Relaxed structures from a DFT study of Fe (Im-3m); in shear on (001) along [100]

They can include metastable forms, forms that only their symmetry keeps from distorting, and reference structures, such as a clean host or a free molecule. Many lattices were held, and may come from another functional.

The crystal (Fe, net moment 2.1 μB), relaxed in PBEsol with its shear strain held at 1.4% and its other strains free:
{"group": "Fmmm", "cell": {"a": 2.788, "b": 3.915, "c": 3.971}, "sites": [["Fe", "4a", 0, 0, 0]]}

The crystal (Fe, net moment 2.1 μB), relaxed in PBEsol with its shear strain held at 3.5% and its other strains free:
{"group": "C2/m", "cell": {"a": 3.875, "b": 2.792, "c": 2.786, "beta": 133.93}, "sites": [["Fe", "2a", 0, 0, 0]]}

The crystal (Fe, net moment 2.1 μB), relaxed in PBEsol with its shear strain held at 7% and its other strains free:
{"group": "C2/m", "cell": {"a": 3.807, "b": 2.804, "c": 2.779, "beta": 132.74}, "sites": [["Fe", "2a", 0, 0, 0]]}

The crystal (Fe, net moment 2.2 μB), relaxed in PBEsol with its shear strain held at 10.5% and its other strains free:
{"group": "C2/m", "cell": {"a": 3.741, "b": 2.826, "c": 2.764, "beta": 131.35}, "sites": [["Fe", "2a", 0, 0, 0]]}

The crystal (Fe, net moment 2.2 μB), relaxed in PBEsol with its shear strain held at 14% and its other strains free:
{"group": "C2/m", "cell": {"a": 3.675, "b": 2.857, "c": 2.738, "beta": 129.7}, "sites": [["Fe", "2a", 0, 0, 0]]}

The crystal (Fe, net moment 2.2 μB), relaxed in PBEsol with its shear strain held at 17.5% and its other strains free:
{"group": "C2/m", "cell": {"a": 3.598, "b": 2.912, "c": 2.693, "beta": 127.79}, "sites": [["Fe", "2a", 0, 0, 0]]}

The crystal (Fe, net moment 2.2 μB), relaxed in PBEsol with its shear strain held at 19.25% and its other strains free:
{"group": "C2/m", "cell": {"a": 3.52, "b": 3.0, "c": 2.663, "beta": 127.16}, "sites": [["Fe", "2a", 0, 0, 0]]}

The crystal (Fe, net moment 2.2 μB), relaxed in PBEsol with its shear strain held at 18.81% and its other strains free:
{"group": "C2/m", "cell": {"a": 3.553, "b": 2.959, "c": 2.674, "beta": 127.22}, "sites": [["Fe", "2a", 0, 0, 0]]}

The crystal (Fe, net moment 2.2 μB), relaxed in PBEsol with its shear strain held at 18.37% and its other strains free:
{"group": "C2/m", "cell": {"a": 3.568, "b": 2.944, "c": 2.68, "beta": 127.42}, "sites": [["Fe", "2a", 0, 0, 0]]}

The crystal (Fe, net moment 2.6 μB), relaxed in r2SCAN with its shear strain held at 1.4% and its other strains free:
{"group": "C2/m", "cell": {"a": 4.019, "b": 2.864, "c": 2.862, "beta": 134.59}, "sites": [["Fe", "2a", 0, 0, 0]]}

The crystal (Fe, net moment 2.6 μB), relaxed in r2SCAN with its shear strain held at 3.5% and its other strains free:
{"group": "C2/m", "cell": {"a": 3.971, "b": 2.875, "c": 2.852, "beta": 133.88}, "sites": [["Fe", "2a", 0, 0, 0]]}

The crystal (Fe, net moment 2.6 μB), relaxed in r2SCAN with its shear strain held at 7% and its other strains free:
{"group": "C2/m", "cell": {"a": 3.878, "b": 2.919, "c": 2.825, "beta": 132.6}, "sites": [["Fe", "2a", 0, 0, 0]]}

The crystal (Fe, net moment 2.7 μB), relaxed in r2SCAN with its shear strain held at 10.5% and its other strains free:
{"group": "C2/m", "cell": {"a": 3.786, "b": 2.973, "c": 2.795, "beta": 131.22}, "sites": [["Fe", "2a", 0, 0, 0]]}

The crystal (Fe, net moment 2.7 μB), relaxed in r2SCAN with its shear strain held at 12.25% and its other strains free:
{"group": "C2/m", "cell": {"a": 3.73, "b": 3.02, "c": 2.774, "beta": 130.52}, "sites": [["Fe", "2a", 0, 0, 0]]}

The crystal (Fe, net moment 2.7 μB), relaxed in r2SCAN with its shear strain held at 14.87% and its other strains free:
{"group": "C2/m", "cell": {"a": 3.6, "b": 3.172, "c": 2.724, "beta": 129.67}, "sites": [["Fe", "2a", 0, 0, 0]]}

The crystal (Fe, net moment 2.7 μB), relaxed in r2SCAN with its shear strain held at 14.44% and its other strains free:
{"group": "C2/m", "cell": {"a": 3.638, "b": 3.117, "c": 2.74, "beta": 129.75}, "sites": [["Fe", "2a", 0, 0, 0]]}

The crystal (Fe, net moment 2.7 μB), relaxed in r2SCAN with its shear strain held at 14% and its other strains free:
{"group": "C2/m", "cell": {"a": 3.66, "b": 3.091, "c": 2.747, "beta": 129.87}, "sites": [["Fe", "2a", 0, 0, 0]]}

The crystal (Fe, net moment 2.7 μB), relaxed in r2SCAN with its shear strain held at 13.52% and its other strains free:
{"group": "C2/m", "cell": {"a": 3.68, "b": 3.07, "c": 2.755, "beta": 130.04}, "sites": [["Fe", "2a", 0, 0, 0]]}

The crystal (Fe, net moment 2.2 μB), relaxed in RPBE with its shear strain held at 1.4% and its other strains free:
{"group": "Fmmm", "cell": {"a": 2.861, "b": 4.018, "c": 4.074}, "sites": [["Fe", "4a", 0, 0, 0]]}

The crystal (Fe, net moment 2.2 μB), relaxed in RPBE with its shear strain held at 3.5% and its other strains free:
{"group": "C2/m", "cell": {"a": 3.978, "b": 2.864, "c": 2.861, "beta": 133.94}, "sites": [["Fe", "2a", 0, 0, 0]]}

The crystal (Fe, net moment 2.3 μB), relaxed in RPBE with its shear strain held at 7% and its other strains free:
{"group": "C2/m", "cell": {"a": 3.911, "b": 2.876, "c": 2.855, "beta": 132.75}, "sites": [["Fe", "2a", 0, 0, 0]]}

The crystal (Fe, net moment 2.3 μB), relaxed in RPBE with its shear strain held at 10.5% and its other strains free:
{"group": "C2/m", "cell": {"a": 3.841, "b": 2.9, "c": 2.837, "beta": 131.32}, "sites": [["Fe", "2a", 0, 0, 0]]}

The crystal (Fe, net moment 2.4 μB), relaxed in RPBE with its shear strain held at 14% and its other strains free:
{"group": "C2/m", "cell": {"a": 3.762, "b": 2.96, "c": 2.806, "beta": 129.76}, "sites": [["Fe", "2a", 0, 0, 0]]}

The crystal (Fe, net moment 2.3 μB), relaxed in RPBE with its shear strain held at 12.25% and its other strains free:
{"group": "C2/m", "cell": {"a": 3.802, "b": 2.926, "c": 2.823, "beta": 130.57}, "sites": [["Fe", "2a", 0, 0, 0]]}

The crystal (Fe, net moment 2.4 μB), relaxed in RPBE with its shear strain held at 15.75% and its other strains free:
{"group": "C2/m", "cell": {"a": 3.712, "b": 3.008, "c": 2.786, "beta": 129.0}, "sites": [["Fe", "2a", 0, 0, 0]]}

The crystal (Fe, net moment 2.4 μB), relaxed in RPBE with its shear strain held at 17.06% and its other strains free:
{"group": "C2/m", "cell": {"a": 3.645, "b": 3.089, "c": 2.761, "beta": 128.57}, "sites": [["Fe", "2a", 0, 0, 0]]}

The crystal (Fe, net moment 2.4 μB), relaxed in RPBE with its shear strain held at 16.63% and its other strains free:
{"group": "C2/m", "cell": {"a": 3.675, "b": 3.051, "c": 2.772, "beta": 128.67}, "sites": [["Fe", "2a", 0, 0, 0]]}

The crystal (Fe, net moment 2.4 μB), relaxed in RPBE with its shear strain held at 16.27% and its other strains free:
{"group": "C2/m", "cell": {"a": 3.692, "b": 3.031, "c": 2.779, "beta": 128.8}, "sites": [["Fe", "2a", 0, 0, 0]]}
